Relaxed structures from a DFT study of BHN(C(CH3)(NCH3))(CH3) adsorbed on Ir(111)

They can include metastable forms and reference structures, such as a clean host or a free molecule. Learned potentials proposed many of the starting structures, and made any amorphous part.

A slab (BC4H10Ir96N2), relaxed in rev-vdW-DF2 with the first 64 atoms held:
113
Lattice="10.9144 0 0 -5.4572 9.4522 0 0 0 30" pbc="T T F"
Ir 1.364 0.788 6
Ir 4.093 0.788 6
Ir 6.822 0.788 6
Ir 9.55 0.788 6
Ir 0 3.151 6
Ir 2.729 3.151 6
Ir 5.457 3.151 6
Ir 8.186 3.151 6
Ir -1.364 5.514 6
Ir 1.364 5.514 6
Ir 4.093 5.514 6
Ir 6.822 5.514 6
Ir -2.729 7.877 6
Ir 0 7.877 6
Ir 2.729 7.877 6
Ir 5.457 7.877 6
Ir 0 0 8.228
Ir 2.729 0 8.228
Ir 5.457 0 8.228
Ir 8.186 0 8.228
Ir -1.364 2.363 8.228
Ir 1.364 2.363 8.228
Ir 4.093 2.363 8.228
Ir 6.822 2.363 8.228
Ir -2.729 4.726 8.228
Ir 0 4.726 8.228
Ir 2.729 4.726 8.228
Ir 5.457 4.726 8.228
Ir -4.093 7.089 8.228
Ir -1.364 7.089 8.228
Ir 1.364 7.089 8.228
Ir 4.093 7.089 8.228
Ir 0 1.575 10.456
Ir 2.729 1.575 10.456
Ir 5.457 1.575 10.456
Ir 8.186 1.575 10.456
Ir -1.364 3.938 10.456
Ir 1.364 3.938 10.456
Ir 4.093 3.938 10.456
Ir 6.822 3.938 10.456
Ir -2.729 6.301 10.456
Ir 0 6.301 10.456
Ir 2.729 6.301 10.456
Ir 5.457 6.301 10.456
Ir -4.093 8.665 10.456
Ir -1.364 8.665 10.456
Ir 1.364 8.665 10.456
Ir 4.093 8.665 10.456
Ir 1.364 0.788 12.684
Ir 4.093 0.788 12.684
Ir 6.822 0.788 12.684
Ir 9.55 0.788 12.684
Ir 0 3.151 12.684
Ir 2.729 3.151 12.684
Ir 5.457 3.151 12.684
Ir 8.186 3.151 12.684
Ir -1.364 5.514 12.684
Ir 1.364 5.514 12.684
Ir 4.093 5.514 12.684
Ir 6.822 5.514 12.684
Ir -2.729 7.877 12.684
Ir 0 7.877 12.684
Ir 2.729 7.877 12.684
Ir 5.457 7.877 12.684
Ir 0.005 0.027 14.937
Ir 8.196 0.017 14.903
Ir 1.353 2.344 14.92
Ir -1.363 2.363 14.894
Ir 4.096 2.361 14.898
Ir 6.845 2.362 14.918
Ir -0.006 4.714 14.908
Ir 2.727 4.719 14.89
Ir 5.461 4.731 14.877
Ir 8.176 4.716 14.882
Ir -4.08 7.075 14.925
Ir -1.383 7.069 14.936
Ir 1.363 7.093 14.89
Ir 4.106 7.092 14.888
Ir -2.726 9.445 14.895
Ir 0.003 9.451 14.901
Ir 2.753 1.56 17.08
Ir 5.452 1.557 17.087
Ir -1.259 3.929 17.072
Ir 1.41 3.945 17.071
Ir 4.091 3.933 17.079
Ir 6.722 3.897 17.128
Ir 0.058 6.323 17.075
Ir 2.737 6.293 17.078
Ir 5.423 6.307 17.072
Ir -4.064 8.647 17.084
Ir 4.087 8.624 17.058
Ir -1.346 8.664 17.089
Ir 1.377 8.669 17.08
Ir 0.025 1.533 17.247
Ir 8.184 1.591 17.209
Ir -2.716 6.308 17.217
B 8.112 4.541 18.473
H -2.772 5.951 18.899
N -0.706 1.57 19.124
N -1.79 3.686 19.148
C 8.921 2.176 19.175
H 0.654 0.222 19.942
H 4.443 9.044 19.868
H -0.706 5.282 19.986
C 10.513 0.499 20.057
H 0.083 3.682 20.128
H 7.028 2.31 20.166
C -0.876 4.215 20.179
H 7.776 0.702 20.272
C 7.981 1.78 20.297
H 10.334 0.832 21.094
H -1.329 4.087 21.176
H 8.397 2.039 21.288

A slab (BC4H10Ir96N2), relaxed in rev-vdW-DF2 with the first 64 atoms held:
113
Lattice="10.9144 0 0 -5.4572 9.4522 0 0 0 30" pbc="T T F"
Ir 1.364 0.788 6
Ir 4.093 0.788 6
Ir 6.822 0.788 6
Ir 9.55 0.788 6
Ir 0 3.151 6
Ir 2.729 3.151 6
Ir 5.457 3.151 6
Ir 8.186 3.151 6
Ir -1.364 5.514 6
Ir 1.364 5.514 6
Ir 4.093 5.514 6
Ir 6.822 5.514 6
Ir -2.729 7.877 6
Ir 0 7.877 6
Ir 2.729 7.877 6
Ir 5.457 7.877 6
Ir 0 0 8.228
Ir 2.729 0 8.228
Ir 5.457 0 8.228
Ir 8.186 0 8.228
Ir -1.364 2.363 8.228
Ir 1.364 2.363 8.228
Ir 4.093 2.363 8.228
Ir 6.822 2.363 8.228
Ir -2.729 4.726 8.228
Ir 0 4.726 8.228
Ir 2.729 4.726 8.228
Ir 5.457 4.726 8.228
Ir -4.093 7.089 8.228
Ir -1.364 7.089 8.228
Ir 1.364 7.089 8.228
Ir 4.093 7.089 8.228
Ir 0 1.575 10.456
Ir 2.729 1.575 10.456
Ir 5.457 1.575 10.456
Ir 8.186 1.575 10.456
Ir -1.364 3.938 10.456
Ir 1.364 3.938 10.456
Ir 4.093 3.938 10.456
Ir 6.822 3.938 10.456
Ir -2.729 6.301 10.456
Ir 0 6.301 10.456
Ir 2.729 6.301 10.456
Ir 5.457 6.301 10.456
Ir -4.093 8.665 10.456
Ir -1.364 8.665 10.456
Ir 1.364 8.665 10.456
Ir 4.093 8.665 10.456
Ir 1.364 0.788 12.684
Ir 4.093 0.788 12.684
Ir 6.822 0.788 12.684
Ir 9.55 0.788 12.684
Ir 0 3.151 12.684
Ir 2.729 3.151 12.684
Ir 5.457 3.151 12.684
Ir 8.186 3.151 12.684
Ir -1.364 5.514 12.684
Ir 1.364 5.514 12.684
Ir 4.093 5.514 12.684
Ir 6.822 5.514 12.684
Ir -2.729 7.877 12.684
Ir 0 7.877 12.684
Ir 2.729 7.877 12.684
Ir 5.457 7.877 12.684
Ir 0.015 0.001 14.891
Ir 5.463 -0.001 14.9
Ir -1.354 2.373 14.89
Ir 1.351 2.364 14.918
Ir 4.078 2.372 14.888
Ir 6.823 2.369 14.881
Ir -2.722 4.735 14.902
Ir 0.02 4.709 14.921
Ir 2.715 4.716 14.929
Ir 5.45 4.745 14.895
Ir -4.089 7.106 14.898
Ir -1.354 7.083 14.901
Ir 1.375 7.082 14.898
Ir 4.094 7.109 14.935
Ir -2.739 9.448 14.894
Ir 2.748 9.447 14.908
Ir 8.128 1.61 17.046
Ir 2.836 1.534 17.059
Ir -0.107 1.555 17.138
Ir 5.474 1.584 17.078
Ir 6.825 3.948 17.076
Ir -1.401 3.968 17.081
Ir 4.144 3.951 17.082
Ir -2.717 6.304 17.084
Ir 0.017 6.302 17.086
Ir 2.74 6.319 17.087
Ir 5.476 6.293 17.077
Ir -1.317 8.652 17.08
Ir 1.367 8.659 17.082
Ir -4.017 8.646 17.187
Ir 4.133 8.652 17.196
Ir 1.386 3.954 17.363
B 1.379 2.176 18.471
N 10.408 0.306 18.788
H 1.364 4.438 18.883
C -4.58 9.363 19.152
N 1.581 1.165 19.494
H 8.637 1.192 19.523
C 9.568 0.754 19.914
H 5.768 7.455 19.939
C -4.495 8.294 20.223
H 3.388 0.446 20.34
H -3.471 7.908 20.305
C 2.603 1.197 20.533
H -0.806 1.514 20.502
H 3.072 2.189 20.524
H 3.855 9.344 20.55
H -4.811 8.675 21.211
H 2.167 1.012 21.527

A slab (BC4H10Ir96N2), relaxed in rev-vdW-DF2 with the first 64 atoms held:
113
Lattice="10.9144 0 0 -5.4572 9.4522 0 0 0 30" pbc="T T F"
Ir 1.364 0.788 6
Ir 4.093 0.788 6
Ir 6.822 0.788 6
Ir 9.55 0.788 6
Ir 0 3.151 6
Ir 2.729 3.151 6
Ir 5.457 3.151 6
Ir 8.186 3.151 6
Ir -1.364 5.514 6
Ir 1.364 5.514 6
Ir 4.093 5.514 6
Ir 6.822 5.514 6
Ir -2.729 7.877 6
Ir 0 7.877 6
Ir 2.729 7.877 6
Ir 5.457 7.877 6
Ir 0 0 8.228
Ir 2.729 0 8.228
Ir 5.457 0 8.228
Ir 8.186 0 8.228
Ir -1.364 2.363 8.228
Ir 1.364 2.363 8.228
Ir 4.093 2.363 8.228
Ir 6.822 2.363 8.228
Ir -2.729 4.726 8.228
Ir 0 4.726 8.228
Ir 2.729 4.726 8.228
Ir 5.457 4.726 8.228
Ir -4.093 7.089 8.228
Ir -1.364 7.089 8.228
Ir 1.364 7.089 8.228
Ir 4.093 7.089 8.228
Ir 0 1.575 10.456
Ir 2.729 1.575 10.456
Ir 5.457 1.575 10.456
Ir 8.186 1.575 10.456
Ir -1.364 3.938 10.456
Ir 1.364 3.938 10.456
Ir 4.093 3.938 10.456
Ir 6.822 3.938 10.456
Ir -2.729 6.301 10.456
Ir 0 6.301 10.456
Ir 2.729 6.301 10.456
Ir 5.457 6.301 10.456
Ir -4.093 8.665 10.456
Ir -1.364 8.665 10.456
Ir 1.364 8.665 10.456
Ir 4.093 8.665 10.456
Ir 1.364 0.788 12.684
Ir 4.093 0.788 12.684
Ir 6.822 0.788 12.684
Ir 9.55 0.788 12.684
Ir 0 3.151 12.684
Ir 2.729 3.151 12.684
Ir 5.457 3.151 12.684
Ir 8.186 3.151 12.684
Ir -1.364 5.514 12.684
Ir 1.364 5.514 12.684
Ir 4.093 5.514 12.684
Ir 6.822 5.514 12.684
Ir -2.729 7.877 12.684
Ir 0 7.877 12.684
Ir 2.729 7.877 12.684
Ir 5.457 7.877 12.684
Ir -1.356 2.384 14.919
Ir 1.364 2.362 14.891
Ir 4.09 2.363 14.893
Ir 6.832 2.37 14.897
Ir -2.71 4.724 14.914
Ir 0.012 4.737 14.891
Ir 2.721 4.719 14.904
Ir 5.459 4.724 14.902
Ir -1.345 7.074 14.933
Ir 1.378 7.088 14.868
Ir 4.068 7.06 14.947
Ir -2.73 9.442 14.893
Ir -0.001 9.448 14.89
Ir 5.462 9.437 14.889
Ir 2.738 9.45 14.89
Ir -4.069 7.061 14.95
Ir 0.007 1.532 17.07
Ir 2.732 1.567 17.077
Ir 5.468 1.577 17.077
Ir 8.2 1.574 17.077
Ir 1.402 3.874 17.134
Ir 4.121 3.915 17.083
Ir 6.801 3.911 17.083
Ir 5.425 6.289 17.095
Ir -4.1 8.667 17.081
Ir -1.373 8.731 17.073
Ir 1.383 8.724 17.055
Ir 4.095 8.666 17.081
Ir -1.301 3.854 17.156
Ir -2.793 6.324 17.232
Ir 2.695 6.287 17.191
Ir 0.016 6.43 17.177
B -1.295 5.561 18.518
N 1.292 6.011 18.795
H -2.487 6.113 18.964
C 0.949 4.593 19.056
N -0.571 4.51 19.25
H 1.436 7.936 19.64
H 2.801 4.12 19.999
C 1.329 6.896 19.974
H 1.566 2.868 20.205
C 1.73 3.953 20.186
H -0.771 2.695 20.322
H 8.695 3.73 20.268
C -1.127 3.733 20.366
H 0.39 6.8 20.548
H 2.186 6.635 20.614
H 1.472 4.374 21.173
H -0.843 4.182 21.331

A slab (BC4H10Ir96N2), relaxed in rev-vdW-DF2 with the first 64 atoms held:
113
Lattice="10.9144 0 0 -5.4572 9.4522 0 0 0 30" pbc="T T F"
Ir 1.364 0.788 6
Ir 4.093 0.788 6
Ir 6.822 0.788 6
Ir 9.55 0.788 6
Ir 0 3.151 6
Ir 2.729 3.151 6
Ir 5.457 3.151 6
Ir 8.186 3.151 6
Ir -1.364 5.514 6
Ir 1.364 5.514 6
Ir 4.093 5.514 6
Ir 6.822 5.514 6
Ir -2.729 7.877 6
Ir 0 7.877 6
Ir 2.729 7.877 6
Ir 5.457 7.877 6
Ir 0 0 8.228
Ir 2.729 0 8.228
Ir 5.457 0 8.228
Ir 8.186 0 8.228
Ir -1.364 2.363 8.228
Ir 1.364 2.363 8.228
Ir 4.093 2.363 8.228
Ir 6.822 2.363 8.228
Ir -2.729 4.726 8.228
Ir 0 4.726 8.228
Ir 2.729 4.726 8.228
Ir 5.457 4.726 8.228
Ir -4.093 7.089 8.228
Ir -1.364 7.089 8.228
Ir 1.364 7.089 8.228
Ir 4.093 7.089 8.228
Ir 0 1.575 10.456
Ir 2.729 1.575 10.456
Ir 5.457 1.575 10.456
Ir 8.186 1.575 10.456
Ir -1.364 3.938 10.456
Ir 1.364 3.938 10.456
Ir 4.093 3.938 10.456
Ir 6.822 3.938 10.456
Ir -2.729 6.301 10.456
Ir 0 6.301 10.456
Ir 2.729 6.301 10.456
Ir 5.457 6.301 10.456
Ir -4.093 8.665 10.456
Ir -1.364 8.665 10.456
Ir 1.364 8.665 10.456
Ir 4.093 8.665 10.456
Ir 1.364 0.788 12.684
Ir 4.093 0.788 12.684
Ir 6.822 0.788 12.684
Ir 9.55 0.788 12.684
Ir 0 3.151 12.684
Ir 2.729 3.151 12.684
Ir 5.457 3.151 12.684
Ir 8.186 3.151 12.684
Ir -1.364 5.514 12.684
Ir 1.364 5.514 12.684
Ir 4.093 5.514 12.684
Ir 6.822 5.514 12.684
Ir -2.729 7.877 12.684
Ir 0 7.877 12.684
Ir 2.729 7.877 12.684
Ir 5.457 7.877 12.684
Ir -1.359 2.361 14.894
Ir 1.369 2.36 14.898
Ir 4.095 2.357 14.894
Ir 6.823 2.359 14.895
Ir -2.714 4.727 14.893
Ir 0 4.732 14.896
Ir 2.731 4.728 14.895
Ir 5.468 4.73 14.893
Ir -4.082 7.107 14.917
Ir -1.366 7.082 14.915
Ir 1.361 7.088 14.886
Ir 4.102 7.085 14.905
Ir -5.43 9.438 14.931
Ir -2.721 9.445 14.922
Ir -0.015 9.432 14.929
Ir 2.731 9.446 14.895
Ir 0.003 1.592 17.073
Ir 2.738 1.616 17.072
Ir 5.474 1.588 17.076
Ir 8.195 1.566 17.078
Ir -1.352 3.904 17.071
Ir 1.377 3.941 17.082
Ir 4.107 3.939 17.08
Ir 6.826 3.926 17.08
Ir -2.739 6.238 17.148
Ir 2.726 6.296 17.084
Ir 5.466 6.277 17.076
Ir -1.357 8.69 17.144
Ir 1.397 8.664 17.067
Ir 4.086 8.652 17.07
Ir 0.031 6.278 17.173
Ir -4.083 8.666 17.2
B -1.38 6.644 18.768
N -1.523 8.177 19.229
N -3.858 8.645 19.267
H 10.597 0.01 19.473
H 0.542 8.492 19.463
H -1.282 5.89 19.72
C -2.769 8.348 19.91
C -0.374 8.663 20.046
C -5.091 8.832 20.054
H 4.978 0.29 20.231
H 5.334 7.859 20.223
H -0.287 8.108 20.99
H -4.882 9.328 21.012
C -2.771 8.043 21.383
H -2.009 7.284 21.596
H -3.74 7.643 21.699
H -2.547 8.934 21.99

A slab (BC4H10Ir96N2), relaxed in rev-vdW-DF2 with the first 64 atoms held:
113
Lattice="10.9144 0 0 -5.4572 9.4522 0 0 0 30" pbc="T T F"
Ir 1.364 0.788 6
Ir 4.093 0.788 6
Ir 6.822 0.788 6
Ir 9.55 0.788 6
Ir 0 3.151 6
Ir 2.729 3.151 6
Ir 5.457 3.151 6
Ir 8.186 3.151 6
Ir -1.364 5.514 6
Ir 1.364 5.514 6
Ir 4.093 5.514 6
Ir 6.822 5.514 6
Ir -2.729 7.877 6
Ir 0 7.877 6
Ir 2.729 7.877 6
Ir 5.457 7.877 6
Ir 0 0 8.228
Ir 2.729 0 8.228
Ir 5.457 0 8.228
Ir 8.186 0 8.228
Ir -1.364 2.363 8.228
Ir 1.364 2.363 8.228
Ir 4.093 2.363 8.228
Ir 6.822 2.363 8.228
Ir -2.729 4.726 8.228
Ir 0 4.726 8.228
Ir 2.729 4.726 8.228
Ir 5.457 4.726 8.228
Ir -4.093 7.089 8.228
Ir -1.364 7.089 8.228
Ir 1.364 7.089 8.228
Ir 4.093 7.089 8.228
Ir 0 1.575 10.456
Ir 2.729 1.575 10.456
Ir 5.457 1.575 10.456
Ir 8.186 1.575 10.456
Ir -1.364 3.938 10.456
Ir 1.364 3.938 10.456
Ir 4.093 3.938 10.456
Ir 6.822 3.938 10.456
Ir -2.729 6.301 10.456
Ir 0 6.301 10.456
Ir 2.729 6.301 10.456
Ir 5.457 6.301 10.456
Ir -4.093 8.665 10.456
Ir -1.364 8.665 10.456
Ir 1.364 8.665 10.456
Ir 4.093 8.665 10.456
Ir 1.364 0.788 12.684
Ir 4.093 0.788 12.684
Ir 6.822 0.788 12.684
Ir 9.55 0.788 12.684
Ir 0 3.151 12.684
Ir 2.729 3.151 12.684
Ir 5.457 3.151 12.684
Ir 8.186 3.151 12.684
Ir -1.364 5.514 12.684
Ir 1.364 5.514 12.684
Ir 4.093 5.514 12.684
Ir 6.822 5.514 12.684
Ir -2.729 7.877 12.684
Ir 0 7.877 12.684
Ir 2.729 7.877 12.684
Ir 5.457 7.877 12.684
Ir 5.46 0.003 14.906
Ir 8.184 0.011 14.885
Ir 1.368 2.343 14.904
Ir 9.556 2.349 14.908
Ir 4.101 2.356 14.9
Ir 6.828 2.401 14.947
Ir -2.722 4.726 14.897
Ir 0.011 4.722 14.891
Ir 2.735 4.726 14.899
Ir 5.464 4.73 14.897
Ir -1.375 7.078 14.923
Ir 1.368 7.096 14.893
Ir 4.096 7.105 14.894
Ir 6.821 7.078 14.883
Ir -2.751 9.426 14.943
Ir 5.454 9.434 14.915
Ir 0.022 1.576 17.102
Ir 2.761 1.567 17.087
Ir 5.478 1.58 17.091
Ir 8.202 1.567 17.085
Ir -1.294 3.892 17.066
Ir 1.394 3.925 17.081
Ir 4.088 3.908 17.078
Ir -2.636 6.25 17.119
Ir 0.038 6.295 17.076
Ir 2.718 6.291 17.074
Ir 5.394 6.275 17.062
Ir -1.32 8.661 17.083
Ir 1.398 8.66 17.081
Ir 6.849 3.978 17.201
Ir -4.022 8.618 17.191
Ir 4.076 8.64 17.181
N 7.293 5.505 18.8
B 5.363 8.857 18.831
C 6.109 6.368 19.007
N -4.476 7.84 19.168
H 10.671 0.29 19.643
H -2.086 4.337 19.633
H 4.927 4.85 19.98
C 7.978 4.941 19.979
H -2.513 7.808 19.983
C 5.18 5.911 20.118
H 4.249 6.492 20.079
C -3.51 8.198 20.229
H -3.451 9.291 20.287
H 7.293 4.291 20.545
H -2.56 5.739 20.637
H 5.636 6.041 21.116
H -3.853 7.798 21.197
